Relaxed point defects in CdZnSn2N4 (Pmn21)

Each is one defect in a periodic cell, named by the atoms that it adds and removes. Nearby atoms may have rearranged, and its site needn't be the most stable one. Unless it was free, the lattice is the bulk crystal's, which may come from another functional.

Cd in place of one Sn atom (Cd9N32Sn15Zn8, charge -1, atomic moments summing to 0.8 μB), relaxed in r2SCAN+rVV10:
64
Lattice="6.8282 6.0042 -5.5948 6.8282 -6.0042 -5.5948 -6.8282 6.0042 -5.5948" pbc="T T T"
N 6.823 5.065 -14.497
Sn 5.121 3.99 -13.983
Sn 8.526 3.994 -13.987
Cd 3.419 6.954 -13.983
N 6.851 1.169 -11.953
N 1.832 4.055 -11.956
N 5.001 3.934 -11.92
N 8.656 3.945 -11.924
N 1.826 9.934 -11.912
N 3.548 0.827 -11.759
N 10.22 0.946 -11.701
N 3.419 6.949 -11.708
Cd 1.72 1.974 -11.169
Sn 5.104 1.991 -11.194
Sn 8.543 2.025 -11.17
Cd 0.018 5.033 -11.189
Zn 3.401 4.968 -11.193
Cd 6.825 5.037 -11.192
Sn 1.709 8.007 -11.186
Cd 0.008 11.077 -11.191
N 3.412 -1.157 -9.155
N 10.251 -1.142 -9.167
N 3.418 4.87 -9.151
N -1.594 2.07 -9.129
N 5.245 2.076 -9.127
N 8.421 2.069 -9.109
N -1.598 8.071 -9.126
N 1.589 8.072 -9.126
N 1.584 2.057 -8.954
N 6.811 -0.927 -8.932
N -0.002 5.082 -8.908
N 6.834 5.06 -8.928
Sn 5.128 -2.006 -8.382
Sn 8.525 -1.999 -8.38
Zn -0.003 1.034 -8.385
Cd 3.412 0.958 -8.424
Zn 6.821 1.03 -8.391
Sn -1.701 4 -8.397
Sn 1.701 3.989 -8.379
Sn 5.129 3.999 -8.386
Sn 8.53 3.999 -8.377
Zn -0.007 7.046 -8.391
Cd 3.412 6.965 -8.381
N 6.705 -4.928 -6.429
N 6.818 1.153 -6.355
N 4.997 -2.056 -6.32
N -0.009 1.127 -6.335
N -1.799 3.912 -6.341
N 4.999 3.933 -6.327
N 1.819 3.976 -6.306
N 3.413 0.936 -6.114
Sn 5.121 -4.002 -5.602
Zn 3.414 -1.021 -5.595
Sn -1.711 2.007 -5.584
Sn 1.711 2.029 -5.62
Sn 5.106 2.012 -5.587
Zn -3.386 4.954 -5.607
Zn 3.418 4.983 -5.598
Cd -0.011 5.068 -5.606
N 3.408 -1.147 -3.564
N 1.578 2.082 -3.558
N -1.608 2.077 -3.532
Zn -0.006 1.045 -2.803
Cd 3.38 0.975 -2.774

Zn in place of one N atom (Cd8N31Sn16Zn9, charge -1), loosely relaxed in r2SCAN+rVV10:
64
Lattice="6.8282 6.0042 -5.5948 6.8282 -6.0042 -5.5948 -6.8282 6.0042 -5.5948" pbc="T T T"
N 6.732 4.949 -14.543
Sn 8.537 4.073 -13.997
Sn 5.048 3.926 -13.943
N 1.846 3.919 -12.057
N 3.471 0.908 -11.884
N 6.841 1.194 -11.934
N 4.997 3.944 -11.887
N 8.67 3.96 -11.94
N 1.819 9.96 -11.902
N 10.269 0.977 -11.677
N 3.385 6.962 -11.72
Sn 1.745 1.978 -11.291
Sn 5.09 2 -11.201
Sn 8.557 2.039 -11.185
Cd 0.08 5.035 -11.196
Zn 3.374 4.972 -11.203
Cd 6.845 5.008 -11.151
Sn 1.704 8.04 -11.16
N 3.485 -1.251 -9.209
N 10.266 -1.093 -9.151
N 3.441 4.984 -9.159
N -1.495 2.066 -9.132
N 5.218 2.083 -9.134
N 8.417 2.065 -9.125
N -1.64 8.064 -9.118
N 1.582 8.134 -9.107
N 6.803 -0.905 -8.913
Zn 1.521 1.783 -8.855
N 6.838 5.034 -8.907
N -0.067 5.239 -8.927
Sn 8.524 -2.008 -8.513
Sn 5.175 -2.055 -8.36
Cd 10.229 0.992 -8.392
Zn 6.834 1.051 -8.387
Sn -1.651 4.024 -8.395
Sn 5.093 4.023 -8.394
Sn 8.53 3.978 -8.36
Sn 1.668 4.167 -8.363
Cd 3.404 7.04 -8.353
Zn -0.025 7.139 -8.369
Cd 3.656 0.757 -8.268
Zn -0.424 0.704 -8.176
N 6.822 -4.872 -6.494
N 6.844 1.159 -6.356
N 5.045 -2.062 -6.302
N -0.094 1.109 -6.28
N -1.816 3.93 -6.347
N 5.004 3.944 -6.337
N 1.814 4.086 -6.242
N 3.484 0.916 -6.021
Sn 1.722 2.048 -5.801
Sn 5.181 -4 -5.615
Zn 3.436 -1.058 -5.58
Sn 5.149 2.035 -5.569
Zn -3.393 5 -5.636
Zn 3.448 5.007 -5.577
Cd -0.05 5.094 -5.584
Cd 6.819 5.088 -5.619
Sn -1.767 2.037 -5.545
N 1.579 2.087 -3.701
N 3.417 -1.228 -3.566
N -1.577 2.051 -3.511
Cd 3.353 0.922 -2.95
Zn 0.041 1.022 -2.913

Sn in place of one N atom (Cd8N31Sn17Zn8, charge +1), loosely relaxed in r2SCAN+rVV10:
64
Lattice="6.8282 6.0042 -5.5948 6.8282 -6.0042 -5.5948 -6.8282 6.0042 -5.5948" pbc="T T T"
N 6.684 4.886 -14.531
Sn 4.993 3.852 -13.966
Sn 8.502 4.018 -14
Zn 6.232 6.492 -13.544
N 1.828 4.021 -12.106
N 3.464 0.913 -11.883
N 6.835 1.217 -11.945
N 4.965 3.943 -11.908
N 8.658 3.962 -11.947
N 1.795 9.965 -11.897
N 10.273 0.99 -11.656
N 3.388 6.983 -11.741
Sn 1.742 2.041 -11.564
Sn 5.084 2.01 -11.202
Sn 8.554 2.048 -11.179
Zn 3.375 5.002 -11.218
Cd 0.056 5.066 -11.188
Sn 1.679 8.037 -11.182
Cd 6.829 4.96 -11.135
N 3.419 -1.195 -9.189
N 10.266 -1.076 -9.169
N 3.44 4.992 -9.168
N -1.668 8.006 -9.157
N -1.219 2.08 -9.149
N 5.189 2.098 -9.137
N 8.438 2.061 -9.116
N 1.578 8.099 -9.127
Sn 1.207 1.819 -9.026
N 6.755 -0.865 -8.942
N 6.84 5.035 -8.914
N -0.041 5.238 -8.913
Sn 8.488 -1.922 -8.552
Sn 5.133 -2.005 -8.357
Cd 10.245 0.995 -8.401
Zn 6.82 1.078 -8.397
Sn -1.639 4.037 -8.39
Sn 5.099 4.036 -8.395
Sn 8.528 3.979 -8.355
Zn -0.036 7.148 -8.377
Cd 3.637 0.8 -8.279
Sn 1.704 4.285 -8.287
Cd 3.406 7.059 -8.342
N 6.792 -4.894 -6.542
N 6.81 1.167 -6.374
N -1.843 3.958 -6.351
N 5.038 -2.038 -6.297
N 4.986 3.95 -6.346
N -0.115 1.118 -6.175
N 1.798 4.081 -6.206
N 3.399 0.942 -6.064
Sn 1.679 2.069 -5.682
Sn 5.188 -3.985 -5.643
Zn 3.413 -1.047 -5.601
Sn 5.107 2.034 -5.605
Zn -3.436 5.006 -5.629
Zn 3.459 5.022 -5.582
Cd -0.088 5.128 -5.596
Cd 6.797 5.088 -5.61
Sn -1.802 2.084 -5.521
N 3.427 -1.268 -3.59
N 1.573 2.117 -3.611
N -1.609 2.101 -3.498
Cd 3.352 0.872 -2.965
Zn -0.015 1.019 -2.946

Sn in place of one N atom (Cd8N31Sn17Zn8, charge +3), loosely relaxed in r2SCAN+rVV10:
64
Lattice="6.8282 6.0042 -5.5948 6.8282 -6.0042 -5.5948 -6.8282 6.0042 -5.5948" pbc="T T T"
N 6.83 5.224 -14.249
Sn 5.081 4.007 -13.924
Sn 8.576 4 -13.936
Cd 3.384 6.974 -13.945
N 1.815 4.012 -11.958
N 6.823 1.132 -11.918
N 4.986 3.935 -11.863
N 8.652 3.95 -11.868
N 1.845 9.948 -11.858
N 10.189 0.917 -11.758
N 3.448 0.915 -11.737
N 3.267 6.923 -11.676
Sn 1.834 2.102 -11.289
Sn 8.528 1.973 -11.153
Zn 3.388 4.99 -11.16
Cd -0.009 5.065 -11.177
Sn 5.117 1.964 -11.146
Sn 1.65 8.028 -11.128
Cd 6.809 4.604 -10.827
Zn -0.037 1.101 -9.546
N 3.404 -1.111 -9.15
N -1.693 2.103 -9.222
N 1.644 2.078 -9.18
N 10.249 -1.115 -9.144
N 5.238 2.084 -9.098
N 8.41 2.09 -9.105
N 3.398 4.847 -9.135
N -1.544 8.123 -9.063
N 1.549 8.115 -9.074
N 6.83 -0.89 -8.943
N -0.003 5.075 -8.897
N 6.823 5.073 -8.713
Sn 5.143 -1.959 -8.438
Sn 8.512 -1.954 -8.414
Zn 6.828 1.056 -8.377
Sn -1.698 4.002 -8.384
Sn 1.685 3.998 -8.376
Cd 3.369 6.95 -8.426
Cd -3.359 6.956 -8.403
Cd 3.441 0.966 -8.339
Sn 5.063 3.972 -8.309
Sn 8.588 3.979 -8.319
Zn 0.002 7.035 -8.338
Sn 0.061 0.669 -7.033
N 5.001 -1.983 -6.389
N 6.842 1.149 -6.359
N -1.831 3.914 -6.32
N 1.831 3.919 -6.312
N 4.985 3.945 -6.254
N 6.818 -4.803 -6.176
N 3.598 0.928 -6.071
Cd 6.832 5.019 -5.788
Sn 4.97 -3.889 -5.721
Zn 3.435 -1.007 -5.57
Sn -1.899 1.995 -5.561
Zn -3.406 4.976 -5.571
Cd -0.002 5.019 -5.609
Zn 3.408 4.988 -5.566
Sn 1.962 2.022 -5.518
Sn 5.216 2.029 -5.523
N 3.421 -1.139 -3.544
N -1.602 2.074 -3.511
N 1.607 2.077 -3.485
Zn -0.004 1.066 -2.778

Sn in place of one N atom (Cd8N31Sn17Zn8, charge +5), relaxed in r2SCAN+rVV10:
64
Lattice="6.8282 6.0042 -5.5948 6.8282 -6.0042 -5.5948 -6.8282 6.0042 -5.5948" pbc="T T T"
N 6.861 5.223 -14.49
Sn 5.092 3.958 -14.044
Sn 8.556 4.005 -13.978
Zn 6.025 6.532 -13.172
Sn 1.874 2.038 -12.247
N 1.854 4.052 -12.076
N 6.848 1.189 -11.991
N 5.039 3.985 -11.983
N 3.504 0.907 -11.864
N 8.686 3.94 -11.935
N 1.857 9.942 -11.901
N 10.259 0.946 -11.7
N 3.464 6.964 -11.708
Sn 5.131 2.041 -11.24
Sn 8.547 2.02 -11.194
Zn 3.434 4.985 -11.234
Cd 0.073 5.056 -11.169
Sn 1.713 8.007 -11.205
Cd 6.896 4.897 -11.064
Sn 0.737 1.337 -9.445
N 3.407 -1.082 -9.154
N 10.305 -1.045 -9.221
N 5.189 2.101 -9.177
N 3.403 4.865 -9.193
N -1.472 8.107 -9.216
N 1.615 8.108 -9.151
N -1.343 1.995 -9.079
N 8.432 2.08 -9.134
N 6.751 -0.823 -8.985
N 0.04 5.055 -8.897
N 6.865 5.064 -8.814
Cd -3.113 6.797 -8.602
Sn 8.508 -1.732 -8.539
Cd 3.489 0.976 -8.361
Cd 10.208 1.02 -8.386
Zn 6.807 1.114 -8.428
Sn 5.123 4.006 -8.416
Sn 8.587 3.979 -8.356
Cd 3.372 6.979 -8.368
Zn 0.068 7.074 -8.404
Sn 5.127 -1.911 -8.326
Sn -1.634 3.955 -8.332
Sn 1.751 4.136 -8.265
N 6.851 1.13 -6.406
N 4.969 3.927 -6.373
N 5.07 -2.027 -6.272
N -1.829 3.967 -6.301
N 1.804 3.938 -6.224
N 3.401 0.936 -6.088
N 6.987 -4.822 -5.885
N -0.067 1.135 -5.926
Sn 5.153 2.005 -5.669
Cd 6.81 4.928 -5.745
Sn 5.076 -3.951 -5.622
Zn 3.429 -1.053 -5.611
Zn -3.422 5.007 -5.6
Zn 3.46 4.999 -5.627
Cd -0.06 5.123 -5.63
Sn 1.747 2.01 -5.485
Sn -1.815 2.143 -5.405
N 3.49 -1.286 -3.599
N -1.637 2.138 -3.364
N 1.651 2.139 -3.309
Zn -0.064 0.999 -3.144

Sn in place of one N atom (Cd8N31Sn17Zn8, charge -1), loosely relaxed in r2SCAN+rVV10:
64
Lattice="6.8282 6.0042 -5.5948 6.8282 -6.0042 -5.5948 -6.8282 6.0042 -5.5948" pbc="T T T"
N 6.811 5.134 -14.501
Sn 5.068 4.161 -13.963
Sn 8.553 4.159 -13.963
N 1.879 3.869 -12.037
N 6.811 1.222 -11.862
N 4.991 3.995 -11.915
N 8.634 3.994 -11.914
N 1.803 9.977 -11.903
N 3.416 0.943 -11.738
N 10.205 0.943 -11.737
N 3.337 6.914 -11.661
Sn 1.71 2.003 -11.182
Sn 5.061 2.067 -11.176
Sn 8.559 2.067 -11.175
Zn 3.354 4.943 -11.161
Cd 6.812 5.045 -11.152
Sn 1.668 8.056 -11.158
Cd -0.017 11.067 -11.163
N 3.44 -1.079 -9.186
N 10.18 -1.078 -9.185
Sn -0.022 5.419 -9.206
N -1.708 1.934 -9.116
N 1.671 1.934 -9.116
N 5.225 2.09 -9.136
N 8.389 2.089 -9.134
N 3.501 4.805 -9.146
N -1.69 8.273 -9.109
N 1.65 8.271 -9.109
N 6.81 -0.995 -8.923
N 6.809 5.09 -8.895
Sn 5.072 -2.097 -8.493
Sn 8.548 -2.099 -8.493
Zn 6.806 1.037 -8.51
Zn -0.018 1.087 -8.407
Sn 5.168 3.989 -8.351
Sn 8.45 3.989 -8.352
Cd -3.35 6.906 -8.407
Cd 3.31 6.906 -8.406
Cd 3.508 0.946 -8.325
Cd 10.11 0.947 -8.326
Sn -1.87 3.854 -8.335
Sn 1.835 3.854 -8.337
Zn -0.021 7.613 -8.219
N 6.81 1.307 -6.49
N 4.918 -2.135 -6.441
N -0.018 1.124 -6.37
N 6.81 -4.851 -6.329
N 4.991 3.973 -6.307
Cd 6.813 -0.953 -6.17
N -1.887 3.855 -6.247
N 1.852 3.855 -6.249
N 3.456 0.91 -6.065
Cd -0.018 5.036 -5.716
Sn 5.083 -4.001 -5.586
Zn 3.445 -1.061 -5.565
Sn -1.747 1.924 -5.569
Sn 1.711 1.925 -5.57
Sn 5.125 2.052 -5.563
Zn -3.432 4.995 -5.608
Zn 3.397 4.995 -5.607
N 3.29 -1.201 -3.551
N -1.63 1.964 -3.525
N 1.589 1.963 -3.526
Zn -0.021 1.022 -2.755

Sn in place of one N atom (Cd8N31Sn17Zn8, charge +2, atomic moments summing to 0.7 μB), loosely relaxed in r2SCAN+rVV10:
64
Lattice="6.8282 6.0042 -5.5948 6.8282 -6.0042 -5.5948 -6.8282 6.0042 -5.5948" pbc="T T T"
N 6.72 4.942 -14.535
Sn 5.019 3.87 -13.972
Sn 8.508 4.004 -13.998
Zn 6.189 6.504 -13.528
N 1.831 3.98 -12.069
N 6.837 1.204 -11.961
N 3.488 0.891 -11.892
N 4.976 3.949 -11.915
N 8.658 3.957 -11.949
N 1.798 9.958 -11.905
N 10.265 0.979 -11.669
N 3.397 6.966 -11.738
Sn 1.75 1.973 -11.633
Sn 5.094 2.014 -11.214
Sn 8.55 2.042 -11.186
Zn 3.375 4.987 -11.217
Cd 0.057 5.058 -11.196
Sn 1.683 8.029 -11.192
Cd 6.838 4.961 -11.136
N 3.4 -1.151 -9.184
N -1.227 2.086 -9.161
N 3.421 4.952 -9.164
N -1.63 8.025 -9.171
N 10.267 -1.081 -9.149
N 5.196 2.098 -9.148
N 8.434 2.069 -9.124
N 1.59 8.092 -9.136
Sn 1.106 1.899 -9.037
N 6.765 -0.869 -8.919
N 6.838 5.041 -8.921
N -0.021 5.203 -8.915
Sn 8.492 -1.929 -8.524
Sn 5.123 -1.986 -8.358
Cd 10.216 0.993 -8.396
Zn 6.825 1.08 -8.4
Sn -1.651 4.039 -8.384
Sn 5.109 4.03 -8.397
Sn 8.529 3.987 -8.363
Cd 3.414 7.046 -8.356
Zn -0.021 7.136 -8.391
Cd 3.624 0.842 -8.297
Sn 1.718 4.336 -8.185
N 6.771 -4.911 -6.55
N 6.814 1.156 -6.378
N 4.975 3.948 -6.35
N 5.033 -2.036 -6.299
N -1.839 3.955 -6.349
N -0.094 1.128 -6.19
N 3.386 0.951 -6.086
N 1.792 4.083 -6.139
Sn 5.169 -3.986 -5.661
Zn 3.409 -1.046 -5.609
Sn 5.113 2.032 -5.621
Sn 1.684 2.069 -5.636
Zn -3.437 4.991 -5.629
Zn 3.472 5.028 -5.556
Cd -0.11 5.137 -5.563
Cd 6.797 5.069 -5.624
Sn -1.8 2.082 -5.528
N 3.43 -1.26 -3.599
N 1.581 2.104 -3.573
N -1.622 2.117 -3.505
Cd 3.394 0.876 -2.977
Zn -0.033 1.021 -2.954

Sn in place of one N atom (Cd8N31Sn17Zn8, charge +4, atomic moments summing to 0.7 μB), loosely relaxed in r2SCAN+rVV10:
64
Lattice="6.8282 6.0042 -5.5948 6.8282 -6.0042 -5.5948 -6.8282 6.0042 -5.5948" pbc="T T T"
N 6.81 5.157 -14.483
Sn 5.076 3.945 -14.022
Sn 8.545 4.011 -13.977
Zn 6.078 6.561 -13.219
Sn 1.877 2.052 -12.258
N 1.849 4.068 -12.093
N 6.844 1.205 -11.977
N 5.012 3.974 -11.96
N 3.5 0.907 -11.869
N 8.68 3.946 -11.931
N 1.849 9.944 -11.898
N 10.266 0.962 -11.685
N 3.461 6.972 -11.714
Sn 5.121 2.038 -11.223
Sn 8.549 2.027 -11.186
Zn 3.42 4.995 -11.204
Sn 1.712 8.009 -11.196
Cd 6.877 4.902 -11.076
Cd 0.077 5.06 -11.138
Sn 0.84 1.296 -9.486
N 3.419 -1.114 -9.152
N 10.31 -1.037 -9.219
N 5.189 2.106 -9.16
N 3.398 4.902 -9.168
N -1.502 8.099 -9.209
N -1.299 1.998 -9.087
N 8.435 2.072 -9.125
N 1.608 8.116 -9.146
N 6.742 -0.82 -8.994
N 0.029 5.105 -8.875
N 6.865 5.057 -8.821
Sn 8.507 -1.722 -8.561
Cd -3.129 6.782 -8.607
Cd 3.502 0.949 -8.351
Cd 10.235 1.029 -8.389
Zn 6.805 1.111 -8.419
Sn 5.102 4.024 -8.417
Sn 8.582 3.975 -8.353
Cd 3.359 6.976 -8.356
Zn 0.06 7.08 -8.397
Sn 5.134 -1.926 -8.325
Sn -1.608 3.963 -8.342
Sn 1.722 4.016 -8.328
N 6.848 1.133 -6.397
N 4.972 3.934 -6.37
N 5.074 -2.02 -6.272
N -1.832 3.964 -6.308
N 1.806 3.963 -6.221
N 3.399 0.94 -6.079
N 6.979 -4.816 -5.928
N -0.058 1.137 -5.943
Sn 5.15 2.013 -5.66
Cd 6.805 4.935 -5.724
Cd -0.048 5.122 -5.654
Sn 5.091 -3.944 -5.614
Zn 3.43 -1.052 -5.609
Zn -3.423 5.005 -5.596
Zn 3.449 5.005 -5.634
Sn 1.747 2.04 -5.499
Sn -1.808 2.137 -5.412
N 3.488 -1.305 -3.598
N -1.629 2.126 -3.372
N 1.648 2.142 -3.314
Zn -0.057 0.994 -3.131

Sn in place of one Cd atom (Cd7N32Sn17Zn8, charge +2), relaxed in r2SCAN+rVV10:
64
Lattice="6.8282 6.0042 -5.5948 6.8282 -6.0042 -5.5948 -6.8282 6.0042 -5.5948" pbc="T T T"
N 6.828 5.07 -14.516
Sn 5.132 3.991 -13.998
Sn 8.525 3.991 -13.998
N 6.829 1.137 -11.989
N 4.972 3.925 -11.94
N 8.685 3.924 -11.94
N 1.706 4.013 -11.897
N 1.799 9.919 -11.947
N 3.398 0.949 -11.728
N 10.26 0.949 -11.728
N 3.423 6.941 -11.729
Sn 1.707 1.993 -11.179
Sn 5.115 2.003 -11.2
Sn 8.542 2.003 -11.199
Zn 3.442 4.991 -11.194
Cd 6.828 5.035 -11.222
Sn 1.744 8.017 -11.187
N 3.409 -1.145 -9.172
N 10.248 -1.145 -9.172
N 3.418 4.86 -9.171
N -1.584 2.07 -9.131
N 1.584 2.071 -9.132
N 5.239 2.061 -9.136
N 8.417 2.061 -9.136
N 0 5.048 -9.119
N -1.595 8.065 -9.14
N 1.594 8.065 -9.14
N 6.828 -0.926 -8.89
N 6.828 5.079 -8.94
Sn 5.121 -2.003 -8.435
Sn 8.535 -2.003 -8.435
Zn 0 1.028 -8.395
Cd 3.412 0.957 -8.411
Zn 6.828 1.041 -8.44
Cd 10.243 0.957 -8.41
Sn -1.727 3.983 -8.402
Sn 1.727 3.983 -8.402
Sn 5.139 3.994 -8.415
Sn 8.518 3.994 -8.415
Cd 3.42 6.961 -8.408
Zn 0 7.066 -8.419
N 6.829 -4.842 -6.377
N 0.001 1.144 -6.364
N 5.03 3.914 -6.352
N 5.123 -1.992 -6.302
N 6.829 0.993 -6.302
N -1.812 3.958 -6.35
N 1.813 3.958 -6.35
N 3.406 0.937 -6.135
Sn 5.122 -4.012 -5.584
Zn 3.387 -1.013 -5.599
Sn 6.828 -0.982 -5.645
Sn -1.704 2.019 -5.606
Sn 1.705 2.019 -5.607
Sn 5.085 2.013 -5.592
Zn -3.432 4.969 -5.623
Zn 3.433 4.969 -5.623
Cd 0 5.061 -5.591
Cd 6.828 5.054 -5.604
N 3.41 -1.144 -3.576
N -1.592 2.078 -3.538
N 1.591 2.079 -3.539
Zn 0 1.035 -2.821
Cd 3.407 0.956 -2.813

Sn in place of one Zn atom (Cd8N32Sn17Zn7, charge +2), relaxed in r2SCAN+rVV10:
64
Lattice="6.8282 6.0042 -5.5948 6.8282 -6.0042 -5.5948 -6.8282 6.0042 -5.5948" pbc="T T T"
N 6.827 5.049 -14.524
Sn 5.082 3.953 -13.974
Sn 8.572 3.954 -13.974
N 6.828 1.145 -11.965
N 1.824 3.945 -11.923
N 5.013 3.943 -11.924
N 8.642 3.943 -11.924
N 1.837 9.934 -11.923
N 3.424 0.931 -11.712
N 10.231 0.931 -11.712
N 3.417 6.934 -11.714
Sn 1.736 2.017 -11.243
Sn 5.125 2.01 -11.19
Sn 8.53 2.01 -11.19
Zn 3.418 4.969 -11.198
Sn 1.706 8.009 -11.195
Cd 6.827 5.008 -11.144
N 3.416 -1.143 -9.159
N 10.238 -1.144 -9.159
N 3.415 4.85 -9.166
N -1.619 2.075 -9.134
N 1.616 2.075 -9.134
N 5.241 2.078 -9.135
N 8.413 2.078 -9.135
N -1.587 8.064 -9.136
N 1.584 8.065 -9.135
N 6.827 -0.92 -8.911
N -0.001 5.064 -8.923
N 6.827 5.076 -8.895
Sn 5.138 -1.998 -8.389
Sn 8.516 -1.997 -8.389
Cd 3.486 0.943 -8.385
Cd 10.167 0.942 -8.385
Sn -0.001 1.035 -8.407
Zn 6.827 1.046 -8.4
Sn -1.714 4.048 -8.368
Sn 1.712 4.048 -8.368
Sn 5.125 3.992 -8.386
Sn 8.529 3.992 -8.386
Zn -0.001 7.04 -8.398
Cd 3.41 6.954 -8.4
N 6.828 1.142 -6.368
N 6.827 -4.867 -6.323
N 5.003 -2.059 -6.328
N -0.001 1.154 -6.341
N -1.813 3.938 -6.32
N 1.812 3.939 -6.32
N 4.99 3.93 -6.328
N 3.41 0.931 -6.119
Cd 6.827 5.01 -5.669
Sn 5.09 -3.987 -5.648
Zn 3.409 -1.035 -5.603
Cd 6.827 -0.952 -5.604
Sn -1.757 2.034 -5.556
Sn 1.755 2.034 -5.556
Sn 5.121 2.004 -5.6
Zn -3.417 4.972 -5.598
Zn 3.416 4.972 -5.597
Cd -0.001 5.064 -5.583
N 3.411 -1.154 -3.572
N -1.588 2.069 -3.514
N 1.586 2.069 -3.515
Cd 3.416 0.949 -2.806
Zn -0.001 1.031 -2.79

Zn in place of one Sn atom (Cd20N80Sn39Zn21, charge -2), relaxed in r2SCAN+rVV10:
160
Lattice="-13.6563 0 0 -6.8282 -6.0042 11.1895 -6.8282 12.0084 5.5948" pbc="T T T"
N -12.084 2.052 2.046
N -15.267 2.067 2.072
N -8.41 2.068 2.066
N -5.237 2.071 2.074
N -13.658 -0.942 2.289
N -6.826 -0.938 2.271
Cd -10.293 0.978 2.719
Zn -6.834 1.035 2.79
Cd -3.411 0.958 2.79
Zn -13.628 1.058 2.768
Sn -11.959 3.941 2.753
Sn -15.353 3.991 2.793
Sn -8.534 3.987 2.792
Sn -5.129 3.994 2.809
N -13.667 1.131 4.835
N -6.826 1.133 4.833
N -11.831 3.939 4.848
N -13.652 7.147 4.835
N -6.826 7.147 4.839
N -15.483 -2.077 4.863
N -11.833 -2.074 4.869
N -8.647 -2.071 4.864
N -5.004 -2.07 4.852
N -15.484 3.931 4.863
N -8.644 3.93 4.862
N -5.009 3.931 4.872
N -18.655 9.935 4.867
N -15.479 9.931 4.866
N -11.829 9.948 4.867
N -8.629 9.953 4.876
N -17.075 0.925 5.075
N -10.24 0.923 5.053
N -17.069 6.931 5.079
N -10.236 6.94 5.076
Zn -17.073 -1.047 5.605
Cd -13.661 -0.964 5.596
Zn -10.239 -1.037 5.594
Cd -6.82 -0.97 5.612
Sn -15.372 2.003 5.597
Sn -11.941 2.007 5.566
Sn -8.548 1.997 5.585
Sn -5.116 2.002 5.602
Zn -17.069 4.96 5.594
Cd -13.646 5.035 5.571
Zn -10.244 4.962 5.576
Cd -6.833 5.044 5.593
Sn -18.769 8.018 5.603
Sn -15.366 8.011 5.599
Sn -11.939 8.016 5.594
Sn -8.537 8.026 5.597
Zn -17.067 11.016 5.587
Zn -10.229 10.99 5.59
Cd -13.666 11.071 5.585
Cd -6.782 11.141 5.594
N -5.244 -3.934 7.645
N -17.076 -1.164 7.63
N -10.244 -1.15 7.633
N -12.069 2.061 7.64
N -17.072 4.855 7.636
N -10.24 4.853 7.622
N -17.067 10.842 7.636
N -10.241 10.856 7.629
N -15.263 -3.946 7.663
N -12.066 -3.94 7.666
N -8.422 -3.937 7.657
N -18.894 2.06 7.665
N -15.259 2.062 7.663
N -8.417 2.059 7.653
N -18.895 8.065 7.665
N -15.246 8.067 7.66
N -12.065 8.067 7.653
N -8.422 8.066 7.659
N -13.659 -0.939 7.871
N -6.825 -0.949 7.868
N -20.484 5.066 7.875
N -13.658 5.068 7.86
Sn -15.364 -2.019 8.408
Sn -11.958 -2.011 8.404
Sn -8.524 -2.013 8.412
Cd -17.076 0.929 8.4
Zn -13.66 1.031 8.386
Cd -10.247 0.954 8.383
Zn -6.83 1.013 8.393
Sn -18.784 3.985 8.403
Sn -15.355 3.988 8.396
Sn -11.957 3.984 8.382
Sn -8.53 3.983 8.394
Zn -20.488 7.039 8.397
Cd -17.07 6.962 8.394
Zn -13.655 7.038 8.389
Cd -10.243 6.957 8.385
Sn -18.785 10 8.4
Sn -15.356 9.997 8.4
Sn -11.955 9.993 8.393
Sn -8.525 9.995 8.398
Sn -18.78 -2.038 8.477
N -13.656 -4.842 10.436
N -6.803 -4.83 10.425
N -20.488 1.137 10.433
N -13.655 1.152 10.429
N -11.834 3.938 10.444
N -20.486 7.144 10.435
N -13.656 7.151 10.422
N -18.651 -2.095 10.493
N -15.463 -2.067 10.465
N -11.838 -2.057 10.464
N -8.665 -2.062 10.467
N -18.663 3.93 10.464
N -15.474 3.942 10.457
N -8.654 3.932 10.455
N -17.09 -5.078 10.697
N -10.244 -5.055 10.682
N -17.061 0.933 10.677
N -10.244 0.938 10.665
N -17.072 6.933 10.668
N -10.244 6.934 10.653
Zn -18.77 -4 11.208
Sn -15.429 -4.016 11.186
Sn -11.944 -3.989 11.199
Sn -8.484 -4.007 11.186
Zn -17.102 -1.074 11.177
Cd -20.439 -1.015 11.185
Cd -13.666 -0.96 11.196
Zn -10.24 -1.036 11.191
Sn -22.194 2.004 11.198
Sn -18.771 1.994 11.196
Sn -15.37 2.015 11.201
Sn -11.941 2.016 11.194
Cd -20.488 5.04 11.193
Zn -17.07 4.964 11.193
Zn -10.245 4.97 11.189
Cd -13.651 5.053 11.191
Sn -22.206 8.008 11.205
Sn -18.771 8.012 11.202
Sn -15.368 8.013 11.199
Sn -11.94 8.018 11.2
N -17.066 -1.136 13.23
N -10.248 -1.137 13.233
N -23.901 4.87 13.222
N -17.065 4.863 13.232
N -22.077 2.076 13.258
N -18.893 2.071 13.258
N -15.246 2.078 13.263
N -12.063 2.075 13.255
N -20.489 -0.927 13.475
N -13.654 -0.927 13.475
N -20.484 5.074 13.467
N -13.651 5.08 13.456
Cd -17.071 0.948 13.985
Cd -23.898 0.962 13.99
Zn -20.484 1.032 13.984
Zn -13.655 1.042 13.989
Sn -22.193 4.005 13.997
Sn -18.782 3.997 13.994
Sn -15.344 4.007 14.006
Sn -11.954 4.005 14
Zn -20.496 7.048 13.998
Cd -17.063 6.971 14.011
Zn -13.646 7.06 14.04
Cd -23.943 6.98 14.079
